Relaxed structures from a DFT study of an ordered monolayer of the phosphonic acid C18H39O3P (R-PO(OH)2 → RPO3H* + ½ H2, R = octadecyl) on bare Ag(111)

They can include metastable forms, forms that only their symmetry keeps from distorting, and reference structures, such as a clean host or a free molecule. Many lattices were held, and may come from another functional. Learned potentials proposed many of the starting structures, and made any amorphous part.

A free molecule (18 C, 39 H, 3 O and 1 P atoms), relaxed in rev-vdW-DF2:
61
pbc="F F F"
O 0.779 0.147 -12.406
P -0.358 -0.091 -11.284
O -1.179 -1.303 -11.499
O -1.22 1.278 -11.278
C 0.594 0.042 -9.764
C -0.274 -0.064 -8.505
C 0.554 0.027 -7.221
C -0.293 -0.078 -5.953
C 0.527 0.027 -4.668
C -0.316 -0.077 -3.396
C 0.504 0.031 -2.111
C -0.337 -0.072 -0.839
C 0.484 0.036 0.445
C -0.357 -0.069 1.717
C 0.462 0.04 3.003
C -0.381 -0.066 4.274
C 0.438 0.042 5.559
C -0.406 -0.064 6.83
C 0.414 0.045 8.116
C -0.428 -0.06 9.386
C 0.392 0.051 10.672
C -0.461 -0.054 11.935
H 0.594 -0.371 -13.212
H -2.132 1.114 -11.587
H 1.345 -0.766 -9.795
H 1.144 0.998 -9.793
H -1.029 0.742 -8.512
H -0.829 -1.017 -8.525
H 1.111 0.982 -7.213
H 1.316 -0.775 -7.22
H -0.845 -1.037 -5.96
H -1.062 0.717 -5.961
H 1.298 -0.767 -4.66
H 1.077 0.986 -4.663
H -0.865 -1.038 -3.399
H -1.089 0.715 -3.404
H 1.276 -0.761 -2.104
H 1.053 0.992 -2.109
H -0.886 -1.033 -0.842
H -1.109 0.72 -0.847
H 1.032 0.997 0.448
H 1.257 -0.755 0.453
H -0.905 -1.031 1.714
H -1.131 0.722 1.71
H 1.01 1.001 3.006
H 1.236 -0.752 3.01
H -1.154 0.726 4.265
H -0.929 -1.027 4.269
H 1.211 -0.749 5.568
H 0.986 1.003 5.564
H -0.953 -1.025 6.826
H -1.179 0.728 6.822
H 0.961 1.007 8.119
H 1.188 -0.745 8.123
H -1.203 0.73 9.379
H -0.974 -1.022 9.385
H 1.165 -0.738 10.678
H 0.938 1.012 10.671
H 0.15 0.03 12.846
H -1.221 0.742 11.965
H -0.991 -1.019 11.974

A free molecule (18 C, 39 H, 3 O and 1 P atoms), relaxed in rev-vdW-DF2:
61
pbc="F F F"
O -1.224 1.269 -11.168
P -0.245 -0.008 -11.337
O 0.517 -0.008 -12.604
O -1.214 -1.29 -11.158
C 0.664 -0.003 -9.784
C -0.206 0 -8.519
C 0.633 0.003 -7.239
C -0.221 0.004 -5.971
C 0.603 0.006 -4.683
C -0.253 0.004 -3.416
C 0.567 0.004 -2.126
C -0.29 0.005 -0.86
C 0.528 0.004 0.431
C -0.331 0.004 1.696
C 0.486 0.005 2.988
C -0.374 0.003 4.252
C 0.442 0.003 5.545
C -0.419 0 6.808
C 0.397 -0.003 8.101
C -0.464 -0.004 9.365
C 0.351 -0.007 10.659
C -0.522 -0.009 11.914
H -1.345 1.725 -12.023
H -1.363 -1.736 -12.013
H 1.32 -0.889 -9.81
H 1.319 0.884 -9.815
H -0.865 -0.886 -8.527
H -0.866 0.884 -8.531
H 1.297 0.889 -7.237
H 1.298 -0.881 -7.234
H -0.887 0.887 -5.981
H -0.886 -0.88 -5.979
H 1.27 -0.877 -4.674
H 1.266 0.891 -4.674
H -0.918 -0.881 -3.427
H -0.92 0.887 -3.425
H 1.233 -0.88 -2.116
H 1.233 0.888 -2.117
H -0.958 -0.878 -0.87
H -0.955 0.89 -0.871
H 1.194 0.887 0.442
H 1.193 -0.881 0.441
H -0.996 0.888 1.685
H -0.997 -0.879 1.686
H 1.154 -0.878 3
H 1.15 0.89 3.001
H -1.041 0.886 4.241
H -1.039 -0.881 4.239
H 1.108 -0.881 5.556
H 1.108 0.888 5.558
H -1.085 0.884 6.798
H -1.085 -0.884 6.794
H 1.065 0.879 8.114
H 1.062 -0.888 8.111
H -1.132 -0.886 9.354
H -1.128 0.881 9.356
H 1.015 0.875 10.67
H 1.016 -0.89 10.666
H -1.175 -0.897 11.941
H 0.085 -0.013 12.832
H -1.172 0.881 11.946

A free molecule (18 C, 39 H, 3 O and 1 P atoms), relaxed in rev-vdW-DF2:
61
pbc="F F F"
O 0.689 0.251 -12.492
P -0.391 0.267 -11.291
O -1.304 1.417 -11.389
O -1.099 -1.191 -11.385
C 0.564 0.127 -9.768
C -0.309 0.137 -8.508
C 0.523 0.08 -7.225
C -0.328 0.116 -5.956
C 0.497 0.041 -4.672
C -0.35 0.087 -3.4
C 0.475 0.005 -2.117
C -0.369 0.056 -0.844
C 0.458 -0.027 0.439
C -0.383 0.031 1.714
C 0.447 -0.049 2.995
C -0.391 0.013 4.272
C 0.441 -0.063 5.551
C -0.395 0.002 6.829
C 0.439 -0.075 8.108
C -0.397 -0.009 9.386
C 0.436 -0.086 10.666
C -0.412 -0.022 11.935
H 1.024 -0.639 -12.71
H -1.987 -1.122 -11.785
H 1.176 -0.79 -9.82
H 1.261 0.983 -9.768
H -0.933 1.046 -8.509
H -1.002 -0.722 -8.535
H 1.14 -0.839 -7.227
H 1.235 0.927 -7.214
H -0.932 1.042 -5.951
H -1.051 -0.721 -5.976
H 1.225 0.874 -4.656
H 1.097 -0.889 -4.677
H -0.946 1.019 -3.393
H -1.082 -0.743 -3.419
H 1.209 0.833 -2.101
H 1.069 -0.929 -2.124
H -1.104 -0.772 -0.859
H -0.962 0.99 -0.836
H 1.195 0.798 0.451
H 1.049 -0.963 0.433
H -1.12 -0.795 1.704
H -0.974 0.966 1.719
H 1.037 -0.985 2.99
H 1.184 0.776 3.003
H -0.982 0.949 4.276
H -1.128 -0.813 4.265
H 1.179 0.761 5.556
H 1.031 -1 5.548
H -1.134 -0.822 6.824
H -0.984 0.939 6.833
H 1.178 0.748 8.112
H 1.027 -1.013 8.104
H -1.136 -0.833 9.383
H -0.985 0.928 9.391
H 1.025 -1.022 10.659
H 1.173 0.737 10.669
H -1.136 -0.852 11.969
H -0.984 0.918 11.981
H 0.208 -0.081 12.843

A slab (12 Ag, 18 C, 38 H, 3 O and 1 P atoms), relaxed in rev-vdW-DF2 with the first 6 atoms held:
72
Lattice="-4.3238 2.4964 0 0 -4.9927 0 0 0 54" pbc="T T F"
Ag 0 -3.328 1
Ag -1.441 -0.832 1
Ag -2.882 1.664 1
Ag -2.883 -1.664 3.354
Ag 0 -1.664 3.354
Ag -1.441 0.832 3.354
Ag -1.447 -2.488 5.741
Ag -2.88 0.006 5.736
Ag -0.001 -0.007 5.734
Ag -4.318 -0.815 8.022
Ag -1.446 -0.838 8.086
Ag -2.9 1.667 8.106
O -4.281 -1.097 10.199
O -1.527 -0.663 10.374
O -2.437 -3.29 10.679
H -2.194 -2.312 10.686
P -1.145 -4.265 10.869
C -0.797 -4.336 12.641
H -4.095 0.063 12.582
H -4.254 -2.519 12.724
H -1.644 0.17 13.156
C -0.468 -2.969 13.253
H -1.385 -2.351 13.299
H -3.254 -1.208 14.58
C -4.177 -0.599 14.649
H -3.185 1.324 14.619
H -0.537 -3.663 15.31
C -3.843 0.744 15.295
H -0.445 -1.152 15.401
H -2.239 0.007 16.545
H -2.186 -2.459 16.624
C -3.166 0.605 16.658
C -2.824 -3.05 17.31
H -3.817 0.02 17.337
H -3.751 -2.457 17.441
H -1.19 -3.784 18.523
H -1.145 -1.261 18.622
C -2.118 -3.194 18.658
C -1.774 -1.857 19.311
H -2.752 1.206 19.345
H -2.701 -1.268 19.453
H -0.128 -2.591 20.509
H -0.087 -0.069 20.618
C -1.056 -2.004 20.653
H -1.683 -2.601 21.342
C -0.712 -0.668 21.309
H -1.64 -0.081 21.456
H -3.385 1.092 22.5
H -3.341 -1.381 22.621
C -4.314 1.678 22.647
C -3.969 -1.981 23.308
H -0.615 -1.418 23.337
H -0.573 -3.89 23.454
H -2.324 -2.723 24.502
C -3.252 -2.136 24.648
H -2.274 -0.205 24.638
H -3.881 -2.739 25.332
C -2.909 -0.807 25.317
H -3.837 -0.218 25.458
H -1.275 -1.558 26.52
H -1.223 -4.036 26.684
C -2.205 -0.973 26.663
H -2.84 -1.582 27.335
C -1.869 0.351 27.348
H -2.798 0.941 27.478
H -0.255 -0.406 28.569
C -1.185 0.178 28.704
H -0.212 -2.863 28.754
C -0.865 -3.487 29.387
H -1.831 -0.432 29.362
H -1.784 -2.909 29.579
H -0.355 -3.636 30.352

A slab (12 Ag, 18 C, 38 H, 3 O and 1 P atoms), relaxed in rev-vdW-DF2 with the first 6 atoms held:
72
Lattice="-4.3238 2.4964 0 0 -4.9927 0 0 0 54" pbc="T T F"
Ag 0 -3.328 1
Ag -1.441 -0.832 1
Ag -2.882 1.664 1
Ag -2.883 -1.664 3.354
Ag 0 -1.664 3.354
Ag -1.441 0.832 3.354
Ag -1.448 -2.49 5.743
Ag -2.879 0.01 5.75
Ag -0.007 0 5.745
Ag -0.022 -3.322 8.059
Ag -1.43 -0.814 8.094
Ag -2.883 1.664 8.09
O -1.519 -1.03 10.334
O -3.082 -3.103 10.369
O -4.046 -0.743 10.479
H -3.847 0.239 10.576
P -2.774 -1.697 10.866
H -0.606 -4.299 12.705
C -2.769 -1.651 12.675
H -2.584 -0.593 12.934
H -1.893 -2.223 13.032
C -4.074 -2.135 13.322
H -4.108 1.752 13.313
C -4.236 -1.605 14.75
H -4.166 -0.499 14.725
H -2.071 0.808 14.758
H -3.389 -1.944 15.378
C -1.232 0.499 15.411
H -1.3 -0.605 15.487
H -1.355 -2.769 16.708
C -1.425 -3.872 16.794
H -3.587 1.03 16.773
H -0.591 -4.173 17.457
C -2.755 0.753 17.45
H -2.818 -0.348 17.565
H -2.914 -2.474 18.689
H -0.806 -1.193 18.783
C -2.969 1.418 18.809
C -4.297 1.05 19.468
H -2.135 1.15 19.487
H -0.023 -2.545 19.604
H -0.15 -4.653 20.675
H -2.357 -0.88 20.79
C -0.197 -0.758 20.814
C -1.523 -1.126 21.476
H -3.687 1.488 21.498
H -1.57 -2.224 21.62
H -1.7 0.669 22.672
H -3.908 -0.547 22.8
C -1.747 -0.429 22.817
C -3.072 -0.793 23.483
H -0.912 -0.674 23.502
H -3.12 -1.891 23.629
H -3.242 1.003 24.678
H -1.127 -2.705 24.825
C -3.289 -0.095 24.825
C -0.286 -2.954 25.5
H -2.45 -0.339 25.505
H -0.334 -4.052 25.645
H -0.442 -1.159 26.698
C -0.487 -2.257 26.845
H -2.649 -2.362 26.881
C -1.797 -2.619 27.54
H -3.962 -0.006 27.513
H -1.848 -3.717 27.677
H -1.932 -0.835 28.751
C -1.976 -1.931 28.894
H -4.153 -2.053 28.969
H -1.119 -2.184 29.545
C -3.28 -2.307 29.593
H -3.324 1.602 29.792
H -3.392 -1.784 30.556

A slab (12 Ag, 18 C, 38 H, 3 O and 1 P atoms), relaxed in rev-vdW-DF2 with the first 6 atoms held:
72
Lattice="-4.3238 2.4964 0 0 -4.9927 0 0 0 54" pbc="T T F"
Ag 0 -3.328 1
Ag -1.441 -0.832 1
Ag -2.882 1.664 1
Ag -2.883 -1.664 3.354
Ag 0 -1.664 3.354
Ag -1.441 0.832 3.354
Ag -1.447 -2.488 5.737
Ag -2.881 -0.001 5.74
Ag -0.012 -0.006 5.744
Ag -0.005 -3.341 8.05
Ag -1.453 -0.81 8.117
Ag -2.905 1.668 8.054
O -2.62 -3.395 10.301
O -1.599 -1.006 10.385
O -0.101 -3.06 10.461
H -3.681 0.107 10.555
P -1.568 -2.446 10.861
C -1.594 -2.528 12.686
H -2.606 0.554 12.701
H -0.579 -2.829 12.991
H -1.75 -1.503 13.065
H -3.637 1.912 13.169
C -2.619 1.494 13.282
C -2.313 1.188 14.75
H -3.435 -0.662 14.782
H -1.301 0.74 14.81
H -2.258 -2.862 15.33
C -3.312 0.241 15.413
H -4.31 0.72 15.454
H -4.044 -2.021 16.831
H -1.895 -0.681 16.76
C -2.888 -0.192 16.817
C -3.877 -1.144 17.488
H -2.745 0.702 17.455
H -0.539 -3.143 17.581
H -2.436 -2.132 18.765
C -3.418 -1.629 18.864
H -0.269 -0.949 18.865
H -3.242 -0.756 19.523
C -0.082 -0.085 19.534
H -1.061 0.422 19.649
H -2.954 1.397 20.777
H -0.786 -2.41 20.891
C -3.933 1.903 20.895
H -3.746 -2.229 21.566
C -0.593 -1.552 21.564
H -1.57 -1.044 21.69
H -3.458 -0.078 22.794
H -1.289 -3.884 22.919
C -0.112 -2.068 22.92
C -1.093 -3.026 23.592
H -4.243 1.287 23.592
H -2.07 -2.518 23.721
H -3.954 -1.553 24.816
C -0.607 -3.542 24.946
H -1.782 -0.368 24.96
H -0.409 -2.682 25.616
C -1.586 0.495 25.625
H -2.562 1.003 25.754
H -0.119 -0.517 26.854
H -2.268 -1.827 27.021
C -1.095 -0.008 26.982
H -0.895 -4.135 27.642
C -2.072 -0.955 27.675
H -3.049 -0.447 27.795
H -0.615 -1.957 28.919
C -1.587 -1.442 29.041
H -2.785 -3.264 29.113
C -2.58 -2.374 29.731
H -1.387 -0.568 29.687
H -3.543 -1.865 29.902
H -2.206 -2.72 30.707

A slab (28 Ag, 36 C, 76 H, 6 O and 2 P atoms), relaxed in rev-vdW-DF2 with the first 14 atoms held:
148
Lattice="-10.089 -2.4964 0 0 -4.9927 0 0 0 54" pbc="T T F"
Ag -7.206 -5.825 1
Ag -4.324 -5.825 1
Ag -8.648 -3.328 1
Ag -5.765 -3.328 1
Ag -2.882 -3.328 1
Ag 0 -3.328 1
Ag -1.441 -0.832 1
Ag -8.648 -6.657 3.354
Ag -7.206 -4.161 3.354
Ag -4.324 -4.161 3.354
Ag -1.441 -4.161 3.354
Ag -5.765 -1.664 3.354
Ag -2.883 -1.664 3.354
Ag 0 -1.664 3.354
Ag -8.682 -5.03 5.717
Ag -2.906 -4.999 5.715
Ag -7.214 -2.517 5.725
Ag -4.366 -2.529 5.713
Ag -1.47 -2.505 5.728
Ag -0.035 -0.019 5.721
Ag -5.813 -5.008 5.759
Ag -4.381 -5.838 7.992
Ag -8.687 -3.426 7.977
Ag -7.228 -5.879 8.113
Ag -2.914 -3.376 8.053
Ag -0.074 -3.327 8.09
Ag -1.459 -0.818 8.095
Ag -5.789 -3.388 8.175
O -3.23 -1.743 9.838
O -8.11 -2.376 9.886
O -9.921 -5.63 10.486
O -5.016 -3.445 10.562
P -9.204 -6.926 10.876
H -5.071 -5.025 10.934
H -10.067 -4.038 10.861
P -4.258 -2.165 10.914
O -0.242 -0.569 10.986
O -5.331 -5.993 11.108
H -2.175 -4.038 11.972
H -7.231 -3.584 12.092
H -7.572 -6.065 12.328
H -2.579 -1.518 12.421
C -8.388 -6.792 12.476
C -3.369 -2.287 12.488
C -2.75 -3.645 12.829
C -7.814 -3.149 12.925
H -3.558 -4.371 13.037
H -8.642 -3.849 13.142
H -9.091 -6.377 13.217
H -4.061 -1.974 13.289
H -5.831 -4.856 13.771
H -0.992 -2.847 13.791
H -0.769 -0.389 13.785
H -6.08 -2.335 13.91
C -1.836 -3.515 14.052
C -6.91 -3.023 14.15
C -1.296 -4.838 14.592
C -6.347 -4.363 14.618
H -2.142 -5.485 14.892
H -7.182 -5.035 14.896
H -2.384 -2.995 14.863
H -7.466 -2.546 14.981
H -9.602 -6.49 15.491
H -9.371 -4.015 15.55
H -4.528 -3.597 15.505
H -4.367 -1.126 15.495
C -0.357 -4.649 15.785
C -5.386 -4.233 15.799
C -4.865 -5.571 16.32
C -9.896 -3.46 16.352
H -5.72 -6.205 16.627
H -0.889 -4.098 16.587
H -5.89 -3.695 16.625
H -0.648 -1.612 16.665
H -3.033 -4.801 17.174
H -8.105 -2.603 17.221
H -2.884 -2.329 17.215
H -7.872 -5.119 17.284
C -3.892 -5.425 17.488
C -8.944 -3.257 17.532
C -3.375 -1.763 18.032
C -8.385 -4.563 18.093
H -4.385 -4.865 18.307
H -9.467 -2.705 18.338
H -9.223 -5.211 18.418
H -4.231 -2.388 18.356
H -6.576 -3.717 18.93
H -1.383 -3.494 18.946
H -1.54 -0.975 18.865
H -6.362 -6.234 19.017
C -2.396 -1.596 19.194
C -7.417 -4.36 19.258
C -6.866 -5.668 19.825
C -1.873 -2.917 19.756
H -2.886 -1.023 20.005
H -7.925 -3.796 20.066
H -2.727 -3.54 20.091
H -7.706 -6.306 20.159
H -5.048 -4.826 20.649
H -0.039 -2.112 20.576
H -9.961 -7.124 20.685
H -4.842 -2.351 20.744
C -0.893 -2.732 20.914
C -5.889 -5.465 20.983
C -0.365 -4.045 21.49
C -5.339 -1.779 21.552
H -1.383 -2.151 21.719
H -6.391 -4.896 21.792
H -1.217 -4.669 21.83
H -6.18 -2.413 21.895
H -8.625 -5.72 22.306
H -8.444 -3.242 22.43
H -3.514 -0.937 22.362
H -3.308 -3.453 22.484
C -9.474 -6.343 22.647
C -4.357 -1.571 22.705
C -8.938 -2.657 23.232
C -3.809 -2.875 23.285
H -9.969 -5.76 23.448
H -4.854 -5.986 23.51
H -4.653 -3.505 23.627
H -9.787 -3.282 23.578
H -7.115 -1.814 24.038
H -1.983 -2.039 24.097
H -6.912 -4.328 24.165
H -1.798 -4.553 24.262
C -2.834 -2.66 24.444
C -7.956 -2.445 24.386
C -2.305 -3.96 25.048
C -7.405 -3.745 24.969
H -8.453 -6.859 25.188
H -3.332 -2.067 25.236
H -8.244 -4.376 25.323
H -3.157 -4.578 25.389
H -5.585 -2.89 25.759
H -5.37 -5.426 25.9
H -0.487 -3.127 25.873
C -6.417 -3.525 26.115
H -0.319 -0.666 26.086
C -1.345 -3.736 26.218
C -5.86 -4.827 26.686
C -0.838 -5.038 26.836
H -6.916 -2.95 26.917
H -1.854 -3.132 26.991
H -6.664 -5.448 27.115
H -1.673 -0.644 27.236
H -5.117 -4.643 27.479
H -0.132 -4.851 27.662

A slab (28 Ag, 36 C, 76 H, 6 O and 2 P atoms), relaxed in rev-vdW-DF2 with the first 14 atoms held:
148
Lattice="-10.089 -2.4964 0 0 -4.9927 0 0 0 54" pbc="T T F"
Ag -7.206 -5.825 1
Ag -4.324 -5.825 1
Ag -8.648 -3.328 1
Ag -5.765 -3.328 1
Ag -2.882 -3.328 1
Ag 0 -3.328 1
Ag -1.441 -0.832 1
Ag -8.648 -6.657 3.354
Ag -7.206 -4.161 3.354
Ag -4.324 -4.161 3.354
Ag -1.441 -4.161 3.354
Ag -5.765 -1.664 3.354
Ag -2.883 -1.664 3.354
Ag 0 -1.664 3.354
Ag -8.683 -4.996 5.746
Ag -5.789 -5.019 5.695
Ag -2.897 -5.016 5.737
Ag -7.259 -2.511 5.697
Ag -4.336 -2.509 5.694
Ag -1.474 -2.507 5.749
Ag -0.024 -0.018 5.767
Ag -5.793 -3.4 7.939
Ag -7.296 -5.812 8.028
Ag -4.324 -5.835 8.061
Ag -2.928 -3.336 8.064
Ag -0.047 -3.349 8.113
Ag -1.462 -0.862 8.128
Ag -8.699 -3.34 8.154
O -5.936 -1.801 9.693
O -3.348 -3.873 10.3
O -7.853 -3.425 10.287
O -1.529 -0.721 10.488
P -6.71 -2.564 10.814
O -0.921 -3.299 10.898
H -1.211 -2.328 10.857
P -2.089 -4.396 11.021
H -4.782 -3.618 11.074
H -7.879 -5.603 11.322
O -5.636 -3.447 11.595
C -7.307 -6.309 11.955
H -6.424 -5.742 12.302
H -3.502 -2.637 12.694
H -3.332 -5.324 12.782
C -2.519 -4.575 12.769
H -9.023 -2.367 12.761
C -8.172 -6.759 13.132
H -9.255 -4.903 13.147
H -1.661 -5.026 13.299
C -2.988 -3.27 13.437
H -2.111 -2.697 13.786
H -7.594 -2.414 13.818
C -8.683 -5.52 13.869
H -7.816 -4.899 14.173
H -4.795 -4.143 14.22
H -5.024 -1.659 14.407
C -3.957 -3.525 14.595
H -0.321 -3.941 14.803
H -0.507 -1.417 14.94
C -9.553 -5.797 15.09
C -4.521 -2.243 15.204
H -3.456 -4.123 15.382
H -3.693 -1.607 15.574
C -10.073 -4.505 15.718
H -8.983 -6.375 15.842
H -9.214 -3.881 16.035
H -6.349 -3.12 15.964
H -6.585 -5.619 16.187
C -5.512 -2.5 16.341
H -1.781 -2.848 16.578
H -1.946 -5.322 16.683
C -0.926 -2.222 16.899
C -6.069 -6.215 16.966
H -5.019 -3.106 17.127
H -5.231 -5.584 17.321
C -1.451 -0.914 17.484
H -0.41 -2.8 17.689
H -7.869 -2.116 17.777
H -0.599 -0.292 17.823
H -8.098 -4.6 17.98
C -7.029 -6.475 18.127
H -3.281 -1.734 18.292
H -3.454 -4.216 18.426
C -2.429 -1.117 18.638
C -7.585 -5.199 18.757
H -6.511 -2.079 18.904
H -6.745 -4.57 19.114
C -2.957 -4.803 19.224
H -1.938 -1.705 19.437
H -9.385 -6.097 19.562
H -2.107 -4.181 19.569
H -9.616 -3.584 19.744
C -8.55 -5.458 19.914
H -4.787 -5.632 20.025
H -4.958 -3.122 20.196
C -3.934 -5.019 20.377
C -9.114 -4.181 20.532
H -8.035 -6.049 20.697
H -8.279 -3.55 20.898
C -4.462 -3.722 20.985
H -3.442 -5.619 21.167
H -3.612 -3.105 21.339
H -0.838 -2.579 21.314
H -1.079 -5.062 21.493
C -0.007 -1.94 21.674
H -6.291 -4.565 21.772
H -6.456 -2.053 21.975
C -5.44 -3.956 22.134
C -0.576 -0.66 22.284
H -9.591 -5.025 22.467
H -9.834 -2.52 22.648
C -5.969 -2.668 22.758
H -4.949 -4.566 22.917
H -5.119 -2.061 23.128
H -2.39 -1.552 23.069
H -2.641 -4.042 23.266
C -1.556 -0.916 23.429
H -7.806 -3.517 23.52
H -7.968 -6 23.747
C -6.958 -2.914 23.897
C -2.12 -4.63 24.046
H -1.05 -1.509 24.217
H -1.284 -3.991 24.393
C -7.49 -6.623 24.529
H -6.473 -3.533 24.676
H -6.64 -6.022 24.909
H -3.91 -5.531 24.866
H -4.172 -3.032 25.068
C -3.074 -4.891 25.211
H -9.341 -2.466 25.273
H -9.476 -4.954 25.519
C -8.487 -6.869 25.66
C -3.636 -3.617 25.84
H -2.548 -5.483 25.987
H -2.801 -2.974 26.177
C -9.01 -5.584 26.3
H -8.014 -2.505 26.438
H -8.156 -4.998 26.689
H -5.418 -4.514 26.675
H -5.656 -1.992 26.912
C -4.576 -3.882 27.016
H -0.781 -3.936 27.061
C -10.012 -5.841 27.424
C -5.114 -2.603 27.651
H -4.041 -4.478 27.778
H -0.317 -2.405 27.843
H -4.293 -1.984 28.048
H -9.546 -6.408 28.247
H -5.804 -2.818 28.481

A slab (28 Ag, 36 C, 76 H, 6 O and 2 P atoms), relaxed in rev-vdW-DF2 with the first 14 atoms held:
148
Lattice="-10.089 -2.4964 0 0 -4.9927 0 0 0 54" pbc="T T F"
Ag -7.206 -5.825 1
Ag -4.324 -5.825 1
Ag -8.648 -3.328 1
Ag -5.765 -3.328 1
Ag -2.882 -3.328 1
Ag 0 -3.328 1
Ag -1.441 -0.832 1
Ag -8.648 -6.657 3.354
Ag -7.206 -4.161 3.354
Ag -4.324 -4.161 3.354
Ag -1.441 -4.161 3.354
Ag -5.765 -1.664 3.354
Ag -2.883 -1.664 3.354
Ag 0 -1.664 3.354
Ag -8.651 -5.014 5.744
Ag -2.911 -5.011 5.715
Ag -4.354 -2.494 5.739
Ag -1.458 -2.52 5.696
Ag -0.014 -0.036 5.705
Ag -5.79 -5.003 5.755
Ag -7.224 -2.497 5.752
Ag -2.911 -3.361 8.047
Ag -0.039 -3.371 7.996
Ag -1.494 -0.88 8.028
Ag -7.244 -5.847 8.137
Ag -4.323 -5.844 8.118
Ag -8.665 -3.371 8.066
Ag -5.763 -3.315 8.073
O -0.428 -3.715 10.224
O -4.431 -5.319 10.313
O -7.017 -5.737 10.403
O -8.717 -3.106 10.386
O -6.025 -3.382 10.502
H -0.791 -2.097 10.537
O -1.109 -1.136 10.506
H -6.986 -3.089 10.583
P -10.049 -2.537 10.849
P -5.798 -4.958 10.876
H -1.532 -3.269 12.428
C -0.02 -4.804 12.637
C -5.708 -4.962 12.696
H -9.238 -6.665 12.887
H -2.171 -4.829 12.934
H -7.036 -3.27 12.909
H -5.609 -6.015 13.019
H -4.763 -4.45 12.952
C -1.325 -4.133 13.084
H -9.953 -3.282 13.131
H -7.825 -4.828 13.157
C -6.897 -4.265 13.371
H -2.548 -1.939 14.158
C -1.276 -3.644 14.529
H -0.347 -3.058 14.68
H -3.409 -3.35 14.785
C -6.738 -4.067 14.885
C -2.472 -2.767 14.891
H -7.974 -2.304 14.864
H -5.776 -3.553 15.082
H -1.208 -4.501 15.227
H -8.839 -3.77 15.332
H -6.675 -5.046 15.4
C -7.881 -3.229 15.467
H -3.572 -5.417 15.912
C -2.384 -2.19 16.301
H -1.424 -1.646 16.411
H -4.498 -1.788 16.548
C -3.534 -1.249 16.649
H -8.925 -6.033 16.703
C -7.734 -2.827 16.936
H -2.346 -3.015 17.038
H -6.766 -2.308 17.079
H -9.838 -2.44 17.274
C -8.872 -6.902 17.391
H -7.693 -3.729 17.578
H -4.596 -3.885 17.699
C -3.418 -5.666 18.058
H -2.45 -5.133 18.155
H -5.523 -5.247 18.334
C -4.554 -4.717 18.429
H -9.933 -4.604 18.492
C -8.753 -6.388 18.826
H -3.377 -1.501 18.792
H -7.786 -5.859 18.948
H -0.773 -3.481 19.102
C -9.895 -5.445 19.213
H -5.598 -2.368 19.505
H -8.72 -2.249 19.529
C -4.419 -4.152 19.841
H -3.449 -3.623 19.931
H -6.521 -3.733 20.139
C -5.551 -3.204 20.229
H -0.877 -0.611 20.273
H -4.372 -4.986 20.568
C -9.786 -4.888 20.632
H -8.819 -4.357 20.744
H -1.806 -1.976 20.901
C -0.838 -1.444 21.003
H -6.588 -5.852 21.315
H -9.752 -5.725 21.357
C -5.409 -2.645 21.643
H -4.438 -2.117 21.732
H -7.51 -2.226 21.946
C -6.54 -1.697 22.037
H -1.902 -4.085 22.068
H -5.361 -3.482 22.367
C -0.721 -0.875 22.417
H -9.842 -2.84 22.519
H -2.827 -5.451 22.699
C -1.859 -4.919 22.795
H -7.576 -4.346 23.134
H -0.68 -1.708 23.146
C -6.398 -6.135 23.452
H -5.427 -5.607 23.542
H -8.498 -5.716 23.759
C -7.528 -5.188 23.852
H -2.914 -2.571 23.882
C -1.729 -4.356 24.21
H -6.349 -1.981 24.173
H -0.762 -3.823 24.305
H -3.834 -3.943 24.508
C -2.866 -3.411 24.603
H -1.681 -5.192 24.934
H -8.563 -2.85 24.979
C -7.382 -4.642 25.271
H -6.413 -4.112 25.359
H -9.484 -4.23 25.585
C -8.513 -3.703 25.685
H -3.92 -1.074 25.717
H -7.327 -5.487 25.984
C -2.731 -2.859 26.022
H -1.766 -2.322 26.116
H -4.837 -2.456 26.323
C -3.87 -1.923 26.426
H -2.677 -3.701 26.739
H -9.578 -6.366 26.837
C -8.371 -3.172 27.112
H -7.402 -2.644 27.205
C -9.511 -7.232 27.517
H -0.392 -0.266 27.477
H -4.96 -4.592 27.563
H -8.318 -4.026 27.813
C -3.741 -1.387 27.853
H -2.778 -0.852 27.952
H -5.856 -5.98 28.213
C -4.889 -5.452 28.249
H -9.381 -6.846 28.541
H -3.689 -2.239 28.556
H -4.761 -5.058 29.269

A slab (16 Ag, 18 C, 38 H, 3 O and 1 P atoms), relaxed in rev-vdW-DF2 with the first 8 atoms held:
76
Lattice="-5.7651 0 0 0 -4.9927 0 0 0 54" pbc="T T F"
Ag -2.882 -3.328 1
Ag 0 -3.328 1
Ag -4.324 -0.832 1
Ag -1.441 -0.832 1
Ag -4.324 -4.161 3.354
Ag -1.441 -4.161 3.354
Ag -2.883 -1.664 3.354
Ag 0 -1.664 3.354
Ag -2.891 -4.984 5.743
Ag -0.001 -4.978 5.729
Ag -4.322 -2.476 5.703
Ag -1.439 -2.471 5.725
Ag -5.754 -3.341 8.012
Ag -2.869 -3.307 8.051
Ag -4.316 -0.816 8.089
Ag -1.475 -0.792 8.076
O -5.019 -2.32 9.985
O -1.119 -0.562 10.384
H -1.256 -3.936 10.845
P -0.408 -1.831 10.877
O -1.521 -2.973 11.009
H -4.589 -4.629 11.908
H -3.471 -0.983 12.124
C -5.539 -1.503 12.533
C -4.369 -0.506 12.557
H -5.246 -2.465 12.989
H -0.626 -1.117 13.12
H -3.056 -3.2 13.411
H -1.989 -4.541 13.801
C -4.097 -0.023 13.983
C -2.926 -4.043 14.116
H -5.015 -4.53 14.373
H -3.927 -0.897 14.643
H -1.722 -1.698 15.009
H -0.66 -3.045 15.432
C -2.772 -3.511 15.542
C -1.605 -2.541 15.717
H -3.712 -3.007 15.843
H -2.654 -4.361 16.243
H -0.392 -0.199 16.574
H -5.122 -1.549 17.046
C -1.475 -1.988 17.136
C -0.299 -1.026 17.304
H -2.416 -1.47 17.411
H -1.374 -2.825 17.853
H -4.85 -3.662 18.141
H -3.827 -0.02 18.638
C -0.184 -0.446 18.713
C -4.769 -4.481 18.882
H -1.124 -4.91 18.967
H -0.098 -1.271 19.447
H -3.557 -2.116 19.722
H -2.542 -3.471 20.222
C -4.666 -3.889 20.287
H -5.606 -3.354 20.527
C -3.483 -2.937 20.461
H -4.591 -4.709 21.027
H -2.279 -0.569 21.317
H -1.263 -1.924 21.815
C -3.385 -2.348 21.868
H -4.328 -1.817 22.106
C -2.206 -1.393 22.053
H -3.311 -3.171 22.605
H -1.001 -4.025 22.927
H -5.757 -0.396 23.413
C -2.116 -0.81 23.463
C -0.932 -4.855 23.656
H -3.057 -0.275 23.696
H -2.05 -1.636 24.197
H -5.447 -2.506 24.528
C -0.833 -4.281 25.07
H -4.455 -3.872 25.081
C -5.406 -3.34 25.249
H -1.771 -3.747 25.31
H -0.763 -0.121 25.795
H -5.374 -2.908 26.262
